Relaxed point defects in CaAu3Nb5Ta6O30 (R3)

Each is one defect in a periodic cell, named by the atoms that it adds and removes. Nearby atoms may have rearranged, and its site needn't be the most stable one. Unless it was free, the lattice is the bulk crystal's, which may come from another functional.

Ta in place of one O atom (Au9Ca3Nb15O89Ta19, charge +6, atomic moments summing to 0.8 μB), loosely relaxed in r2SCAN:
135
Lattice="-9.377 -5.4138 0 0 -10.8276 0 -3.1257 1.8046 16.4841" pbc="T T T"
Nb -7.441 -12.849 0.008
O -7.923 -10.844 0.025
Nb -7.009 -5.428 0.045
O -3.089 -9.02 0.344
O -9.376 -9.022 0.52
O -6.235 -3.579 0.542
O -3.775 -11.202 1.948
O -0.916 -8.555 1.875
O -7.095 -8.443 1.928
O -4.649 -7.302 1.921
O -1.531 -1.85 1.902
O -7.886 -12.743 2.026
O -6.899 -5.834 1.994
O -0.749 -5.805 2.023
O -3.981 -3.037 2
Nb -9.53 -12.707 3.126
Au -7.818 -9.877 3.143
Au -6.28 -12.599 3.247
Au -4.697 -9.927 3.232
Au -1.597 -9.905 3.223
Au -9.365 -7.173 3.196
Au -7.811 -4.51 3.229
Au -4.718 -4.459 3.246
Nb -2.971 -1.787 3.164
Nb -6.135 -7.319 3.262
Au -3.123 -7.205 3.261
Au -1.631 -4.477 3.279
O -8.575 -11.259 4.408
O -8.68 -14.031 4.548
O -4.687 -12.446 4.483
O -7.796 -7.107 4.473
O -5.39 -5.887 4.523
O -5.517 -8.653 4.576
O -1.575 -7.133 4.605
O -2.487 -3.173 4.586
O -2.316 -0.429 4.565
O -6.253 -10.931 6.129
O -9.548 -5.585 6.08
O -3.289 -5.306 6.149
Ta -8.292 -10.749 6.234
O -10.233 -10.717 6.405
O -7.576 -8.978 6.41
O -9.852 -8.069 6.437
O -7.268 -5.038 6.368
Ta -8.72 -3.788 6.377
O -5.304 -3.412 6.392
Ta -4.904 -1.558 6.379
O -1.347 -8.908 6.512
Ta -8.162 -7.017 6.471
Ta -2.236 -7.007 6.494
Ta -5.244 -5.357 6.486
Ta -2.022 -3.662 6.477
Ta -2.102 0.003 6.538
O -8.047 -12.712 6.599
O -3.962 -10.361 6.556
Ta -5.492 -9.029 6.608
O -3.858 -7.847 6.558
O -6.181 -7.133 6.68
O -3.026 -1.827 6.719
O -8.291 -10.839 8.285
O -1.835 -6.905 8.316
O -4.979 -5.504 8.335
O -2.442 -3.858 8.287
O -5.655 -1.553 8.3
O -1.696 -0.141 8.349
O -5.641 -9.261 8.438
O -8.315 -6.776 8.351
O -8.468 -3.584 8.358
Ta -7.577 -12.627 8.595
O -3.19 -1.829 9.806
O -9.185 -12.625 10.013
O -6.184 -7.26 10.044
O -10.278 -7.586 10.231
Ta -8.233 -7.03 10.246
Ta -2.399 -3.663 10.204
O -10.733 -14.493 10.295
Ta -11.316 -12.53 10.252
O -3.909 -10.535 10.34
O -10.312 -10.409 10.322
Ta -5.237 -9.051 10.336
O -3.693 -7.933 10.261
Ta -5.223 -5.512 10.269
O -7.147 -5.048 10.328
O -4.61 -3.613 10.324
O -6.887 -2.515 10.331
Ta -1.958 -0.3 10.266
O -8.003 -8.908 10.392
Ta -5.049 -1.613 10.42
Ta -8.398 -10.729 10.516
O -3.21 -5.54 10.527
Ta -8.622 -3.718 10.544
O -6.307 -10.845 10.561
O -9.408 -5.5 10.843
O -10.927 -12.421 12.166
O -5.647 -8.811 12.223
O -7.87 -6.982 12.248
O -11.541 -5.95 12.221
O -5.225 -5.937 12.193
O -2.564 -3.357 12.166
O -8.388 -11.23 12.325
O -8.655 -3.34 12.344
O -4.811 -1.624 12.262
Nb -6.281 -7.226 13.276
Ca -3.159 -5.432 13.321
Nb -3.05 -1.858 13.309
Nb -9.448 -12.598 13.473
Ca -6.267 -10.8 13.468
Ca -9.36 -5.451 13.489
O -10.452 -11.316 14.547
O -10.873 -7.065 14.508
O -4.586 -6.987 14.479
O -7.203 -5.924 14.527
O -3.731 -3.356 14.526
O -9.999 -3.281 14.547
O -4.1 -0.534 14.465
O -6.851 -8.702 14.553
O -7.774 -1.533 14.557
O -9.307 -5.436 16.01
O -6.239 -10.745 16.066
O -3.187 -5.45 16.147
Nb -4.224 -7.239 16.316
Nb -4.224 -0.242 16.327
O -4.425 -9.094 16.372
Nb -7.248 -8.959 16.428
Nb -10.56 -7.027 16.432
Nb -7.256 -5.476 16.397
O -11.62 -5.075 16.434
Nb -3.935 -3.566 16.401
O -11.602 -13.038 16.472
O -8.618 -10.441 16.46
O -8.717 -7.775 16.463
O -5.537 -4.734 16.452
O -7.904 -3.54 16.457
O -5.427 -2.132 16.456
Nb -7.411 -1.554 16.455

Ta in place of one Ca atom (Au9Ca2Nb15O90Ta19, charge +3), loosely relaxed in r2SCAN:
135
Lattice="-9.377 -5.4138 0 0 -10.8276 0 -3.1257 1.8046 16.4841" pbc="T T T"
O -5.556 -9.679 0.045
Nb -4.218 -7.241 0.01
O -8.747 -6.596 0.034
Nb -7.263 -5.446 0.038
O -4.39 -5.373 0.036
Nb -7.294 -8.935 0.055
O -9.291 -8.958 0.365
O -3.208 -8.952 0.381
O -6.244 -3.717 0.356
O -7.839 -12.821 1.879
O -3.813 -11.236 1.919
O -0.919 -8.43 1.864
O -0.604 -5.801 1.903
O -3.977 -3.066 1.887
O -1.6 -1.866 1.866
O -7.126 -8.508 1.978
O -4.705 -7.29 1.952
O -6.965 -5.827 1.964
Au -1.586 -9.868 3.136
Au -6.26 -12.646 3.165
Au -7.792 -9.953 3.224
Au -4.696 -9.94 3.209
Au -9.415 -7.215 3.155
Au -3.126 -7.183 3.207
Au -7.866 -4.539 3.22
Au -4.699 -4.456 3.185
Au -1.52 -4.505 3.183
Nb -3.059 -1.867 3.241
Nb -9.345 -12.693 3.291
Nb -6.193 -7.21 3.337
O -8.676 -14.077 4.54
O -4.686 -12.507 4.457
O -8.494 -11.361 4.496
O -5.56 -8.641 4.514
O -7.865 -7.133 4.468
O -1.548 -7.088 4.458
O -5.383 -5.862 4.482
O -2.427 -3.24 4.489
O -2.242 -0.441 4.461
O -3.121 -5.424 5.996
O -6.266 -10.834 6.082
O -9.375 -5.407 6.168
O -1.859 -8.956 6.372
O -10.094 -7.916 6.408
Ta -2.044 0.016 6.44
O -6.989 -12.997 6.471
Ta -8.228 -11.111 6.541
O -10.197 -10.509 6.499
O -4.024 -10.406 6.473
O -7.751 -9.106 6.484
O -4.007 -7.563 6.512
Ta -8.371 -7.194 6.468
Ta -1.994 -6.998 6.536
O -6.84 -4.799 6.451
Ta -8.311 -3.66 6.52
Ta -2.326 -3.651 6.54
O -4.544 -3.593 6.49
Ta -5.022 -1.568 6.493
Ta -5.515 -9.003 6.56
O -6.339 -7.169 6.623
Ta -5.039 -5.621 6.571
O -3.036 -1.76 6.617
O -9.388 -12.748 6.652
O -8.337 -6.901 8.345
O -1.81 -0.148 8.33
O -8 -11.144 8.426
O -5.65 -9.168 8.436
O -2.083 -6.808 8.412
O -4.84 -5.631 8.434
O -8.611 -3.773 8.378
O -2.447 -3.818 8.416
O -5.115 -1.387 8.402
O -9.385 -12.763 10.211
Ta -8.364 -7.165 10.205
O -6.362 -7.155 10.196
Ta -8.339 -3.652 10.238
O -3.016 -1.744 10.195
Ta -2.017 -0.002 10.187
O -11.233 -14.387 10.324
Ta -8.239 -11.073 10.304
O -10.186 -10.51 10.348
O -4 -10.394 10.349
Ta -5.47 -8.988 10.318
O -10.083 -7.905 10.312
Ta -2.01 -7.033 10.31
Ta -5.074 -5.579 10.341
O -9.377 -5.408 10.322
O -6.854 -4.778 10.342
Ta -2.284 -3.641 10.309
Ta -5.038 -1.586 10.277
O -7.778 -9.093 10.364
O -4.015 -7.576 10.367
O -4.546 -3.571 10.359
O -6.987 -2.184 10.361
O -6.256 -10.833 10.835
O -3.119 -5.418 10.861
O -11.063 -12.54 12.309
O -8.391 -11.474 12.296
O -5.76 -8.667 12.298
O -8.217 -6.679 12.291
O -11.054 -5.801 12.283
O -5.329 -5.823 12.314
O -8.874 -3.765 12.29
O -2.355 -3.311 12.307
O -4.627 -1.543 12.293
Nb -9.402 -12.757 13.274
Nb -6.37 -7.16 13.293
Nb -3.02 -1.775 13.267
Ca -6.257 -10.828 13.361
Ta -9.399 -5.418 13.399
Ca -3.135 -5.415 13.376
O -10.318 -11.581 14.522
O -7.029 -8.596 14.522
O -4.869 -6.921 14.516
O -10.537 -6.667 14.506
O -7.703 -5.773 14.493
O -9.906 -3.779 14.499
O -3.56 -3.125 14.533
O -7.77 -1.78 14.496
O -3.958 -0.377 14.466
O -6.266 -10.814 15.821
O -3.11 -5.405 15.832
Nb -4.292 -0.187 16.33
O -11.762 -13.01 16.384
Nb -10.504 -11.075 16.417
O -8.573 -10.503 16.387
O -10.992 -9.075 16.415
Nb -7.084 -9.024 16.431
O -4.835 -8.972 16.381
Nb -4.341 -7.001 16.404
O -9.365 -5.397 16.409
O -5.369 -4.972 16.384
O -5.35 -2.131 16.377
Nb -7.388 -1.613 16.368
Nb -3.882 -3.57 16.452

Ta in place of one Au atom (Au8Ca3Nb15O90Ta19, charge +4), loosely relaxed in r2SCAN:
135
Lattice="-9.377 -5.4138 0 0 -10.8276 0 -3.1257 1.8046 16.4841" pbc="T T T"
Nb -7.309 -12.706 0.049
O -7.51 -10.818 0.04
O -2.347 -6.797 0.022
O -9.334 -9.066 0.387
O -4.518 -5.387 0.383
O -3.145 -8.997 0.559
O -6.201 -3.72 0.593
O -3.781 -11.459 1.831
O -1.766 -2.135 1.802
O -0.553 -5.806 1.868
O -7.877 -12.811 1.959
O -0.938 -8.472 1.993
O -6.963 -5.755 1.987
O -7.043 -8.405 2.081
O -4.757 -7.014 2.144
O -4.083 -3.418 2.117
Ta -5.162 -4.968 2.224
Au -4.613 -10.084 3.042
Au -9.564 -7.241 3.013
Au -1.513 -4.57 3.149
Au -6.291 -12.73 3.202
Au -7.772 -9.905 3.229
Au -1.598 -9.947 3.216
Au -7.935 -4.494 3.242
Nb -9.476 -12.555 3.304
Au -3.119 -7.069 3.313
Nb -3.117 -1.827 3.328
Nb -6.319 -7.372 3.63
O -5.35 -5.569 4.109
O -5.321 -8.808 4.397
O -8.088 -7.072 4.359
O -8.767 -14.012 4.516
O -8.466 -11.33 4.487
O -2.456 -3.341 4.454
O -4.724 -1.804 4.453
O -2.271 -0.533 4.519
O -1.589 -7.129 4.603
O -6.268 -10.861 6.008
O -6.221 -7.164 5.952
O -3.075 -5.421 6.128
O -9.406 -5.329 6.098
O -9.952 -10.144 6.426
O -10.127 -7.544 6.416
O -4.852 -3.612 6.419
O -7.046 -13.067 6.479
Ta -8.201 -10.983 6.543
O -3.992 -10.491 6.475
Ta -5.464 -9.071 6.523
O -1.743 -9.086 6.53
O -7.634 -8.971 6.487
O -3.995 -7.702 6.535
Ta -8.216 -6.925 6.495
Ta -5.08 -5.477 6.465
O -7.088 -5.026 6.454
Ta -2.116 -3.645 6.501
Ta -8.498 -3.547 6.538
Ta -5.102 -1.607 6.525
Ta -2.111 -7.211 6.583
O -3.125 -1.889 6.625
Ta -1.982 -0.235 6.561
O -9.438 -12.586 6.674
O -8.169 -6.824 8.343
O -4.985 -5.691 8.294
O -7.934 -11.049 8.407
O -5.596 -9.137 8.373
O -2.062 -6.76 8.401
O -8.758 -3.767 8.39
O -2.376 -3.797 8.361
O -5.207 -1.385 8.386
O -1.719 -0.301 8.409
O -9.422 -12.611 10.12
O -6.219 -7.187 10.114
O -3.117 -1.859 10.104
O -11.024 -14.453 10.318
Ta -8.197 -11.006 10.299
O -3.94 -10.399 10.3
O -7.695 -9.017 10.35
Ta -5.428 -9.027 10.289
O -10.055 -7.668 10.284
O -3.919 -7.711 10.315
Ta -2.072 -7.119 10.267
Ta -8.194 -7.007 10.285
Ta -5.117 -5.51 10.25
O -7.082 -4.98 10.307
Ta -8.515 -3.587 10.285
O -4.902 -3.603 10.272
Ta -2.079 -3.61 10.255
O -7.08 -2.203 10.345
Ta -5.116 -1.674 10.276
Ta -2.04 -0.145 10.286
O -10.023 -10.288 10.375
O -3.118 -5.371 10.554
O -9.398 -5.398 10.691
O -6.23 -10.846 10.798
O -5.18 -5.861 12.226
O -2.463 -3.39 12.231
O -11.098 -12.338 12.257
O -8.35 -11.323 12.343
O -5.556 -8.723 12.291
O -7.866 -6.94 12.27
O -11.45 -5.94 12.259
O -8.834 -3.335 12.258
O -4.739 -1.629 12.27
Nb -9.463 -12.59 13.227
Nb -6.198 -7.185 13.228
Nb -3.095 -1.848 13.237
Ca -6.173 -10.808 13.312
Ca -9.373 -5.398 13.298
Ca -3.113 -5.393 13.437
O -6.899 -8.629 14.522
O -10.073 -3.37 14.523
O -4.058 -0.546 14.511
O -10.818 -6.96 14.597
O -4.698 -6.903 14.585
O -7.263 -5.801 14.567
O -3.64 -3.333 14.563
O -7.791 -1.848 14.565
O -10.349 -11.452 14.656
O -6.222 -10.797 15.794
O -3.088 -5.366 16.103
O -9.365 -5.316 16.227
Nb -10.466 -3.552 16.321
Nb -7.387 -1.523 16.298
O -8.464 -10.506 16.421
Nb -7.017 -8.977 16.374
Nb -10.486 -7.016 16.435
Nb -7.397 -5.655 16.398
Nb -4.071 -3.575 16.404
O -5.481 -2.184 16.364
Nb -4.265 -0.202 16.369
O -11.843 -13.106 16.475
O -4.791 -9.001 16.457
O -8.507 -7.552 16.475
Nb -4.327 -6.969 16.469
O -11.768 -4.978 16.472

Nb in place of one O atom (Au9Ca3Nb16O89Ta18, charge +1), loosely relaxed in r2SCAN:
135
Lattice="-9.377 -5.4138 0 0 -10.8276 0 -3.1257 1.8046 16.4841" pbc="T T T"
O -9.368 -9.011 0.448
O -3.123 -9.005 0.436
O -6.253 -3.602 0.433
O -7.843 -12.746 1.927
O -3.759 -11.234 1.936
O -7.121 -8.502 1.929
O -0.876 -8.492 1.936
O -4.683 -7.306 1.908
O -6.936 -5.806 1.921
O -4.025 -3.039 1.916
O -1.607 -1.952 1.925
O -0.658 -5.833 1.961
Nb -6.214 -7.211 3.11
Au -6.271 -12.609 3.205
Au -7.839 -9.908 3.211
Au -4.692 -9.944 3.183
Au -1.555 -9.913 3.213
Au -9.401 -7.21 3.179
Au -3.125 -7.232 3.209
Au -7.803 -4.501 3.217
Au -4.677 -4.481 3.18
Au -1.575 -4.538 3.229
Nb -9.354 -12.691 3.255
Nb -3.103 -1.829 3.283
O -7.812 -7.065 4.443
O -8.639 -14.04 4.543
O -4.706 -12.552 4.497
O -8.547 -11.305 4.502
O -5.591 -8.637 4.459
O -1.571 -7.159 4.51
O -5.355 -5.909 4.463
O -2.414 -3.218 4.524
O -2.277 -0.475 4.506
O -6.368 -10.938 6.09
O -2.995 -5.462 6.106
O -9.425 -5.272 6.095
Ta -5.512 -9.091 6.368
O -7.663 -8.937 6.403
O -4.098 -7.562 6.436
Ta -8.264 -6.954 6.356
Ta -5.013 -5.639 6.381
O -7.046 -5.181 6.448
O -6.838 -13.344 6.498
Ta -8.35 -10.878 6.494
O -4.04 -10.485 6.486
O -10.053 -10.109 6.493
O -1.923 -9.064 6.505
O -10.195 -7.529 6.486
Ta -2.041 -7.201 6.517
O -4.537 -3.662 6.499
Ta -8.349 -3.604 6.538
Ta -5.085 -1.61 6.534
Ta -1.987 -0.198 6.541
O -9.383 -12.649 6.624
Ta -2.32 -3.608 6.566
O -3.13 -1.804 6.697
O -7.987 -11.05 8.347
Nb -6.257 -7.22 8.258
O -5.571 -9.195 8.39
O -8.311 -6.843 8.376
O -2.068 -6.81 8.365
O -4.886 -5.649 8.406
O -8.718 -3.813 8.375
O -2.437 -3.785 8.436
O -5.195 -1.409 8.415
O -1.745 -0.237 8.418
O -9.394 -12.609 10.037
O -3.151 -1.845 10.122
Ta -8.212 -10.979 10.246
O -10.924 -14.442 10.33
O -10.071 -10.309 10.339
O -7.774 -9.013 10.278
O -3.886 -7.688 10.292
Ta -2.005 -7.091 10.271
O -7.105 -5.043 10.289
Ta -8.557 -3.605 10.28
Ta -2.129 -3.603 10.319
O -7.079 -2.267 10.311
Ta -5.16 -1.714 10.296
Ta -2.007 -0.176 10.307
O -3.856 -10.335 10.351
Ta -5.328 -9.073 10.364
O -10.127 -7.64 10.356
Ta -8.231 -7.03 10.368
Ta -5.098 -5.52 10.391
O -4.891 -3.627 10.404
O -6.211 -7.228 10.491
O -3.101 -5.389 10.632
O -6.236 -10.857 10.675
O -9.402 -5.405 10.752
O -11.022 -12.353 12.229
O -8.326 -11.313 12.233
O -8.76 -3.326 12.249
O -5.531 -8.87 12.344
O -11.496 -5.921 12.279
O -2.521 -3.375 12.26
O -4.809 -1.57 12.271
O -7.988 -7.043 12.359
O -5.165 -5.826 12.351
Nb -6.236 -7.265 13.223
Nb -9.362 -12.592 13.253
Nb -3.166 -1.82 13.279
Ca -9.41 -5.399 13.392
Ca -6.253 -10.851 13.465
Ca -3.106 -5.39 13.461
O -10.375 -11.338 14.529
O -6.843 -8.677 14.545
O -10.892 -6.999 14.52
O -4.658 -7.015 14.534
O -7.204 -5.896 14.482
O -10.008 -3.298 14.504
O -7.792 -1.559 14.538
O -4.126 -0.532 14.542
O -3.71 -3.3 14.566
O -6.249 -10.827 16.008
O -9.378 -5.402 16.005
O -3.115 -5.403 16.032
Nb -7.365 -5.597 16.329
O -11.731 -13.08 16.434
Nb -10.475 -10.978 16.41
O -8.594 -10.346 16.445
Nb -7.102 -8.999 16.439
O -8.574 -7.624 16.431
Nb -10.534 -7.067 16.376
Nb -4.285 -7.053 16.4
O -11.714 -4.956 16.429
Nb -10.251 -3.564 16.365
O -7.811 -3.612 16.415
Nb -7.398 -1.671 16.425
Nb -4.235 -0.152 16.422
O -10.907 -9.013 16.457
O -4.686 -9.019 16.472
O -5.46 -4.967 16.452
Nb -3.996 -3.585 16.46
O -5.475 -2.262 16.456

Nb in place of one O atom (Au9Ca3Nb16O89Ta18, charge +3), loosely relaxed in r2SCAN:
135
Lattice="-9.377 -5.4138 0 0 -10.8276 0 -3.1257 1.8046 16.4841" pbc="T T T"
Nb -7.386 -8.884 0.023
O -9.401 -9.026 0.397
O -3.122 -9.016 0.472
O -6.267 -3.589 0.469
O -4.742 -7.364 1.927
O -6.925 -5.844 1.912
O -0.723 -5.786 1.9
O -1.552 -1.952 1.886
O -7.865 -12.741 1.951
O -3.775 -11.269 1.971
O -7.159 -8.485 1.983
O -0.882 -8.481 2.009
O -3.975 -3.117 1.966
Au -6.269 -12.686 3.205
Nb -9.403 -12.499 3.178
Au -4.716 -9.964 3.213
Au -9.379 -7.243 3.194
Au -3.173 -7.231 3.207
Au -7.812 -4.533 3.175
Au -1.566 -4.511 3.235
Nb -2.978 -1.815 3.206
Au -7.802 -9.933 3.258
Au -1.571 -9.923 3.251
Nb -6.181 -7.112 3.286
Au -4.681 -4.509 3.264
O -8.633 -14.018 4.467
O -5.578 -8.619 4.479
O -7.826 -7.141 4.5
O -1.615 -7.071 4.51
O -4.686 -1.808 4.462
O -2.29 -0.504 4.533
O -8.467 -11.346 4.561
O -5.385 -5.855 4.605
O -2.414 -3.238 4.562
O -6.26 -10.783 5.977
O -9.501 -5.476 6.018
O -3.263 -5.256 6.197
Ta -8.826 -14.464 6.357
Ta -5.024 -12.247 6.361
O -3.855 -7.765 6.43
O -7.235 -5.016 6.436
Ta -8.206 -10.982 6.499
O -10.101 -10.369 6.535
O -3.941 -10.395 6.457
Ta -5.435 -8.983 6.521
O -1.565 -9.036 6.525
O -10.057 -7.707 6.52
Ta -8.207 -6.987 6.522
Ta -2.111 -7.008 6.492
O -9.431 -12.615 6.586
O -7.718 -9.015 6.594
Ta -5.242 -5.416 6.591
Ta -2.072 -3.603 6.55
Ta -2.04 -0.179 6.55
O -6.204 -7.15 6.687
O -3.131 -1.877 6.672
O -5.373 -3.415 6.828
Nb -6.77 -2.57 8.143
O -7.776 -11.488 8.342
O -8.594 -3.677 8.341
O -5.526 -9.221 8.383
O -2.067 -6.782 8.361
O -8.291 -6.733 8.391
O -4.904 -5.633 8.413
O -2.471 -3.789 8.387
O -5.136 -1.284 8.373
O -1.699 -0.283 8.387
O -9.389 -12.631 10.065
O -6.19 -7.22 10.083
O -3.089 -1.844 10.077
O -10.107 -10.377 10.239
O -7.861 -9.061 10.186
O -4.862 -3.545 10.213
O -10.836 -14.478 10.283
Ta -8.218 -11.002 10.321
Ta -5.288 -9.012 10.286
O -3.772 -7.831 10.348
O -10.117 -7.683 10.309
Ta -8.197 -7.117 10.264
Ta -2.001 -7.066 10.263
Ta -11.323 -5.618 10.295
Ta -5.191 -5.449 10.325
O -7.085 -4.931 10.299
Ta -2.153 -3.639 10.262
O -7.056 -2.221 10.285
O -3.865 -10.441 10.353
Ta -8.624 -3.633 10.352
Ta -5.018 -1.563 10.359
O -3.152 -5.406 10.627
O -6.219 -10.806 10.65
O -9.359 -5.464 10.714
O -10.988 -12.362 12.217
O -8.32 -11.322 12.203
O -5.633 -8.782 12.238
O -7.872 -7.017 12.233
O -5.218 -5.904 12.24
O -2.493 -3.375 12.214
O -11.432 -5.942 12.251
O -8.736 -3.342 12.271
O -4.751 -1.583 12.273
Nb -9.395 -12.635 13.334
Nb -6.245 -7.249 13.292
Nb -3.041 -1.841 13.302
Ca -6.242 -10.833 13.418
Ca -9.367 -5.453 13.426
Ca -3.128 -5.435 13.369
O -10.397 -11.329 14.529
O -4.64 -6.975 14.548
O -7.258 -5.953 14.521
O -3.734 -3.358 14.492
O -10.009 -3.295 14.51
O -7.803 -1.534 14.538
O -4.114 -0.513 14.488
O -6.832 -8.725 14.55
O -10.919 -7.009 14.568
O -6.235 -10.832 16.043
O -9.396 -5.422 16.007
O -3.134 -5.391 16.084
Nb -4.205 -0.141 16.341
Nb -10.497 -10.977 16.417
Nb -7.093 -9.003 16.446
Nb -4.282 -7.049 16.432
Nb -7.386 -5.593 16.398
O -5.497 -4.97 16.439
O -11.722 -4.93 16.444
Nb -10.234 -3.575 16.421
O -7.873 -3.604 16.443
Nb -4.053 -3.566 16.355
O -5.526 -2.292 16.388
Nb -7.429 -1.633 16.445
O -11.722 -13.06 16.455
O -8.571 -10.389 16.471
O -10.875 -9.019 16.469
O -4.688 -9.01 16.46
O -8.572 -7.654 16.459

Nb in place of one O atom (Au9Ca3Nb16O89Ta18, charge +5), loosely relaxed in r2SCAN:
135
Lattice="-9.377 -5.4138 0 0 -10.8276 0 -3.1257 1.8046 16.4841" pbc="T T T"
O -5.369 -12.249 0.012
Nb -3.872 -10.828 0.04
O -9.347 -8.997 0.322
O -3.092 -8.99 0.52
O -6.236 -3.587 0.546
O -7.818 -12.647 1.939
O -7.155 -8.53 1.855
O -1.478 -1.898 1.879
O -3.715 -11.22 2.036
O -0.834 -8.481 1.986
O -4.72 -7.313 2.001
O -6.958 -5.847 1.976
O -0.678 -5.755 1.963
O -3.954 -3.054 1.96
Nb -9.342 -12.599 3.181
Au -6.226 -12.565 3.186
Au -7.814 -9.892 3.206
Nb -6.33 -7.346 3.176
Au -9.346 -7.17 3.232
Au -7.743 -4.466 3.237
Au -4.686 -4.485 3.194
Nb -2.937 -1.897 3.179
Au -4.665 -9.915 3.276
Au -1.521 -9.896 3.265
Au -3.122 -7.195 3.252
Au -1.572 -4.489 3.286
O -4.646 -12.52 4.446
O -8.484 -11.265 4.538
O -7.807 -7.059 4.549
O -1.528 -7.067 4.52
O -5.413 -5.894 4.474
O -2.241 -0.5 4.535
O -8.49 -13.946 4.565
O -5.588 -8.639 4.563
O -2.441 -3.21 4.61
O -9.465 -5.486 6.073
O -3.145 -5.327 6.125
O -6.274 -11.01 6.189
Ta -4.96 -1.645 6.344
Ta -5.06 -5.703 6.358
Ta -8.712 -3.685 6.409
O -5.127 -3.587 6.399
Ta -8.257 -10.923 6.525
O -10.18 -10.45 6.517
O -3.947 -10.346 6.457
Ta -5.466 -9.064 6.546
O -7.709 -9.028 6.473
O -1.544 -8.973 6.498
O -10.012 -7.835 6.531
O -3.93 -7.573 6.479
Ta -1.972 -6.968 6.497
Ta -2.058 -0.047 6.505
Ta -8.221 -7.036 6.551
O -7.147 -5.013 6.595
Ta -2.104 -3.601 6.562
O -9.277 -12.634 6.659
O -6.231 -7.22 6.744
O -3.107 -1.806 6.724
O -5.13 -5.303 8.327
Nb -6.469 -3.687 8.259
O -5.476 -1.915 8.273
O -8.004 -11.056 8.393
O -5.582 -9.251 8.401
O -8.36 -6.784 8.404
O -2.025 -6.779 8.364
O -2.578 -3.812 8.364
O -8.552 -3.744 8.383
O -1.72 -0.206 8.35
O -3.273 -1.732 9.936
O -6.284 -7.27 10.047
O -9.335 -12.609 10.088
O -7.068 -4.953 10.086
O -6.959 -2.506 10.147
O -3.916 -7.566 10.236
O -10.835 -14.427 10.28
Ta -11.317 -12.404 10.267
Ta -8.336 -10.849 10.271
O -10.279 -10.394 10.265
Ta -5.268 -9.035 10.305
O -10.3 -7.588 10.274
Ta -8.3 -7.071 10.289
Ta -2.386 -3.567 10.256
Ta -1.987 -0.178 10.261
O -3.799 -10.229 10.358
O -8.084 -8.979 10.376
Ta -5.1 -5.703 10.363
O -4.65 -3.662 10.357
Ta -8.666 -3.62 10.41
Ta -5.183 -1.708 10.406
O -6.275 -10.851 10.523
O -3.144 -5.423 10.707
O -9.401 -5.433 10.776
O -11.005 -12.402 12.235
O -8.313 -11.335 12.197
O -5.678 -8.772 12.208
O -7.886 -6.949 12.237
O -11.544 -5.918 12.217
O -5.304 -5.877 12.234
O -2.582 -3.305 12.214
O -8.671 -3.333 12.29
O -4.86 -1.591 12.257
Nb -9.382 -12.569 13.31
Nb -3.105 -1.791 13.322
Ca -6.272 -10.799 13.446
Nb -6.321 -7.261 13.357
Ca -9.38 -5.39 13.427
Ca -3.146 -5.37 13.374
O -10.352 -11.279 14.498
O -10.87 -7.002 14.48
O -4.632 -6.95 14.511
O -9.971 -3.252 14.53
O -7.768 -1.535 14.537
O -4.128 -0.474 14.484
O -6.842 -8.715 14.568
O -7.267 -5.938 14.55
O -3.741 -3.297 14.55
O -9.427 -5.437 16.036
O -6.17 -10.839 16.069
O -3.106 -5.311 16.102
Nb -4.112 -0.036 16.349
O -11.66 -12.935 16.443
Nb -10.48 -11.047 16.403
O -10.682 -9.061 16.389
Nb -10.459 -7.216 16.358
Nb -4.282 -6.95 16.392
Nb -7.424 -5.621 16.448
O -5.475 -5.028 16.45
O -11.763 -4.73 16.384
Nb -10.166 -3.55 16.426
Nb -4.125 -3.528 16.421
Nb -7.439 -1.602 16.417
O -4.744 -8.943 16.459
O -8.473 -7.612 16.48
O -7.921 -3.613 16.468
O -5.602 -2.372 16.461
